Relaxed structures from a DFT study of these cases:
- the reaction Mg* + Cl* + H(Me2amd)(g) → Mg(Me2amd)* + HCl(g) (Me2amd = N,N'-dimethylacetamidinate) at a top Mg atom (originally bonded to 5 Cl) on MgCl2(10-14)
- the reaction Mg(Me2amd)* + Cl* → Mg vacancy + MgCl(Me2amd)(g) (Me2amd = N,N'-dimethylacetamidinate) at a top Mg atom (originally bonded to 5 Cl) on MgCl2(10-14)
- the reaction Mg* + 2 Cl* → Mg vacancy + MgCl2(g) at a top Mg atom (originally bonded to 5 Cl) on MgCl2(10-14)
- the reaction Mg* + 2 Cl* + H(Me2amd)(g) → Mg vacancy + MgCl(Me2amd)(g) + HCl(g) (Me2amd = N,N'-dimethylacetamidinate) at a top Mg atom (originally bonded to 5 Cl) on MgCl2(10-14)
- the etch reaction MgCl2(s) + H(Me2amd)(g) → MgCl(Me2amd)(g) + HCl(g) (Me2amd = N,N'-dimethylacetamidinate) of bulk MgCl2 (R-3m)
- a top Mg atom (originally bonded to 5 Cl) carrying 1 Me2amd (the surface has 1 Cl fewer; Me2amd = N,N'-dimethylacetamidinate) on MgCl2(10-14)

They can include metastable forms and reference structures, such as a clean host or a free molecule. Learned potentials proposed many of the starting structures, and made any amorphous part.

A slab (C4Cl47H9Mg24N2), relaxed in r2SCAN+rVV10 with the first 18 atoms held:
86
Lattice="13.0282 0 0 -5.1109 11.9838 0 0 0 27.5" pbc="T T F"
Cl 9.892 1.832 6.002
Cl 6.869 3.83 6.003
Cl 3.846 5.826 6.003
Cl 0.823 7.823 6.002
Cl -2.2 9.82 6
Cl 7.805 11.818 6
Cl 5.068 1.102 6.438
Cl 2.045 3.099 6.439
Cl -0.978 5.096 6.438
Cl 9.027 7.093 6.437
Cl 6.004 9.091 6.437
Cl 2.981 11.088 6.437
Mg 7.574 1.609 6.532
Mg 4.551 3.606 6.533
Mg 1.528 5.603 6.533
Mg -1.496 7.6 6.531
Mg 8.51 9.597 6.531
Mg 5.486 11.595 6.531
Mg 4.96 0.938 8.924
Mg 1.939 2.933 8.915
Mg -1.089 4.941 8.926
Mg 8.917 6.921 8.925
Cl 3.43 8.492 8.942
Mg 5.891 8.914 8.903
Mg 2.871 10.924 8.917
Cl 2.503 0.51 8.994
Cl 7.44 1.389 8.963
Cl -0.517 2.52 9.014
Cl 4.419 3.387 8.952
Cl 9.498 4.501 9.02
Cl 1.387 5.391 8.951
Cl 6.467 6.489 8.965
Cl -1.645 7.395 8.952
Cl 8.358 9.381 8.958
Cl 0.414 10.5 8.977
Cl 5.343 11.373 8.964
Cl 4.915 0.848 11.439
Cl 1.932 2.876 11.408
Cl -1.124 4.915 11.437
Cl 3.925 5.925 11.43
Cl 8.847 6.86 11.44
Cl 0.87 7.951 11.437
Mg 3.346 8.363 11.438
Cl 5.809 8.8 11.406
Cl 2.81 10.799 11.432
Mg 2.45 0.455 11.52
Mg -0.538 2.492 11.534
Cl 6.989 3.96 11.488
Mg 6.408 6.389 11.486
Cl -2.135 9.98 11.496
Mg 0.349 10.414 11.493
Cl 12.995 0.018 11.583
Mg 9.464 4.434 11.564
Cl 10.058 2.022 11.708
H 5.258 10.593 13.334
Mg 3.771 5.701 13.85
Mg 6.866 3.748 13.912
Mg 0.709 7.728 13.855
Cl 3.233 8.195 13.931
Mg -2.283 9.826 13.921
Mg 12.883 0.048 14.032
Cl 2.437 0.338 14.011
Cl -0.386 2.519 13.967
Cl 6.257 6.277 13.972
Cl 0.274 10.24 13.981
Cl 9.314 4.447 14.055
Mg 10.083 2.018 14.278
Cl 7.651 1.574 14.432
Cl 4.53 3.515 14.43
Cl 1.449 5.527 14.429
Cl -1.608 7.585 14.443
C 5.136 10.757 14.404
Cl 8.426 9.737 14.556
H 4.062 10.796 14.606
N 10.892 0.047 14.757
H 5.557 9.888 14.918
C 10.742 0.412 16.086
N 10.547 1.68 16.282
H 6.37 10.568 16.936
H 4.667 10.892 17.239
C 5.655 11.358 17.166
H 10.421 3.336 17.519
C 10.466 2.252 17.609
H 9.568 1.919 18.139
H 5.888 11.795 18.135
H 11.336 2.005 18.226

A slab (C4Cl47H9Mg24N2), relaxed in r2SCAN+rVV10 with the first 18 atoms held:
86
Lattice="13.0282 0 0 -5.1109 11.9838 0 0 0 27.5" pbc="T T F"
Cl 9.892 1.832 6.002
Cl 6.869 3.83 6.003
Cl 3.846 5.826 6.003
Cl 0.823 7.823 6.002
Cl -2.2 9.82 6
Cl 7.805 11.818 6
Cl 5.068 1.102 6.438
Cl 2.045 3.099 6.439
Cl -0.978 5.096 6.438
Cl 9.027 7.093 6.437
Cl 6.004 9.091 6.437
Cl 2.981 11.088 6.437
Mg 7.574 1.609 6.532
Mg 4.551 3.606 6.533
Mg 1.528 5.603 6.533
Mg -1.496 7.6 6.531
Mg 8.51 9.597 6.531
Mg 5.486 11.595 6.531
Mg 4.954 0.933 8.926
Mg 1.947 2.937 8.927
Mg -1.087 4.934 8.914
Mg 8.918 6.931 8.922
Cl -1.644 7.394 8.949
Cl 3.439 8.485 8.942
Mg 5.896 8.925 8.917
Mg 2.862 10.914 8.902
Cl 2.499 0.519 9.022
Cl 7.435 1.383 8.96
Cl -0.505 2.514 9.02
Cl 4.423 3.388 8.954
Cl 9.489 4.503 8.998
Cl 1.39 5.391 8.95
Cl 6.469 6.499 8.981
Cl 8.36 9.389 8.961
Cl 0.404 10.492 8.961
Cl 5.339 11.376 8.964
Cl 4.927 0.841 11.44
Cl 1.941 2.898 11.437
Cl -1.133 4.912 11.407
Cl 3.951 5.92 11.446
Cl 8.856 6.863 11.436
Cl 0.883 7.929 11.431
Mg 3.354 8.357 11.439
Cl 5.804 8.825 11.431
Cl 2.783 10.791 11.403
Mg -0.519 2.49 11.541
Cl 6.997 3.956 11.517
Mg 9.463 4.44 11.522
Mg 6.42 6.412 11.499
Cl -2.13 9.982 11.49
Mg 0.331 10.392 11.479
Mg 2.455 0.464 11.566
Cl 10.036 1.985 11.604
Cl 0.002 0.069 11.714
H 4.674 11.061 13.272
Mg 6.929 3.785 13.948
Mg 3.812 5.693 13.866
Mg 0.736 7.7 13.853
Cl 3.242 8.195 13.932
Mg -2.268 9.789 13.914
Cl -0.538 2.652 13.975
Cl 9.379 4.411 14.008
Cl 6.294 6.289 13.989
Cl 0.292 10.215 13.969
Cl 2.529 0.336 14.057
Mg 10.127 1.917 14.057
Mg -0.003 0.101 14.283
C 4.865 10.971 14.341
Cl 1.498 5.503 14.441
Cl -1.571 7.547 14.435
Cl 8.454 9.667 14.441
Cl 4.6 3.512 14.462
H 5.32 9.99 14.509
Cl 7.771 1.634 14.626
N 10.894 0.063 14.742
H 3.897 10.999 14.849
C 11.277 0.031 16.072
N 12.512 0.372 16.285
H 4.191 11.859 16.902
C 5.212 11.555 17.131
H 5.227 10.462 17.169
H 1.02 0.947 17.548
C 0.039 0.48 17.617
H 8.084 11.48 18.079
H 5.495 11.924 18.114
H 12.45 1.091 18.283

A slab (C4Cl47H9Mg24N2), relaxed in r2SCAN+rVV10 with the first 18 atoms held:
86
Lattice="13.0282 0 0 -5.1109 11.9838 0 0 0 27.5" pbc="T T F"
Cl 9.892 1.832 6.002
Cl 6.869 3.83 6.003
Cl 3.846 5.826 6.003
Cl 0.823 7.823 6.002
Cl -2.2 9.82 6
Cl 7.805 11.818 6
Cl 5.068 1.102 6.438
Cl 2.045 3.099 6.439
Cl -0.978 5.096 6.438
Cl 9.027 7.093 6.437
Cl 6.004 9.091 6.437
Cl 2.981 11.088 6.437
Mg 7.574 1.609 6.532
Mg 4.551 3.606 6.533
Mg 1.528 5.603 6.533
Mg -1.496 7.6 6.531
Mg 8.51 9.597 6.531
Mg 5.486 11.595 6.531
Mg 4.954 0.933 8.926
Mg 1.947 2.936 8.926
Mg -1.089 4.934 8.914
Mg 8.919 6.931 8.922
Cl -1.644 7.393 8.95
Cl 3.44 8.487 8.943
Mg 5.896 8.927 8.918
Mg 2.863 10.916 8.904
Cl 2.499 0.517 9.02
Cl 7.435 1.384 8.96
Cl -0.505 2.512 9.014
Cl 4.422 3.387 8.954
Cl 9.489 4.502 8.993
Cl 1.389 5.39 8.951
Cl 6.469 6.5 8.979
Cl 8.361 9.388 8.961
Cl 0.407 10.494 8.966
Cl 5.34 11.376 8.964
Cl 4.925 0.843 11.441
Cl 1.936 2.893 11.436
Cl -1.138 4.906 11.407
Cl 3.947 5.92 11.439
Cl 8.855 6.856 11.437
Cl 0.885 7.933 11.43
Mg 3.355 8.358 11.44
Cl 5.804 8.823 11.433
Cl 2.79 10.795 11.408
Mg -0.523 2.483 11.534
Cl 6.992 3.954 11.5
Mg 9.459 4.434 11.518
Mg 6.418 6.409 11.495
Cl -2.126 9.98 11.486
Mg 0.337 10.398 11.487
Mg 2.452 0.46 11.564
Cl 10.031 1.978 11.584
Cl -0.002 0.061 11.707
H 4.651 10.98 13.353
Mg 0.734 7.698 13.85
Mg 6.91 3.764 13.927
Mg 3.805 5.688 13.859
Cl 3.242 8.189 13.932
Mg -2.275 9.782 13.908
Mg 10.104 1.894 14.033
Cl -0.555 2.636 13.966
Cl 9.362 4.382 14.008
Cl 6.289 6.273 13.983
Cl 0.29 10.212 13.973
Cl 2.52 0.325 14.055
Mg -0.017 0.08 14.275
Cl 4.584 3.502 14.448
Cl 1.49 5.499 14.433
Cl -1.575 7.541 14.429
Cl 8.444 9.652 14.427
C 4.848 10.951 14.424
Cl 7.738 1.598 14.566
H 5.301 9.98 14.646
N 10.882 0.061 14.762
H 3.882 11.01 14.935
C 11.278 0.079 16.089
N 12.525 0.382 16.28
H 9.298 0.019 16.917
C 5.203 11.712 17.182
H 5.205 10.629 17.336
H 1.118 0.753 17.515
C 0.053 0.545 17.606
H 10.595 0.197 18.122
H -0.404 1.382 18.144
H 7.852 11.627 18.215

A molecule (C4ClH9MgN2), relaxed in r2SCAN+rVV10:
17
C4ClH9MgN2
Mg 1.616 1.431 -0.89
Cl 3.138 2.784 -1.73
N -0.186 0.571 -1.15
C -1.375 0.362 -1.938
C -0.036 -0.036 0.031
C -1.089 -0.949 0.581
N 1.109 0.24 0.657
C 1.431 -0.336 1.941
H -1.298 0.94 -2.857
H -2.288 0.687 -1.423
H -1.517 -0.688 -2.222
H -0.833 -1.334 1.563
H -1.241 -1.79 -0.099
H -2.043 -0.422 0.643
H 0.72 -0.051 2.726
H 1.48 -1.431 1.916
H 2.412 0.023 2.25
